Relaxed crystal structures

HfTi4N (C2/c), relaxed in PBEsol:
{"group": "C2/c", "cell": {"a": 13.134, "b": 5.165, "c": 5.638, "beta": 105.32}, "sites": [["Hf", "4e", 0, 0.0991, 0.25], ["Ti", "8f", 0.1022, 0.4117, 0.9444], ["Ti", "8f", 0.2079, 0.0742, 0.6601], ["N", "4c", 0.25, 0.25, 0]]}
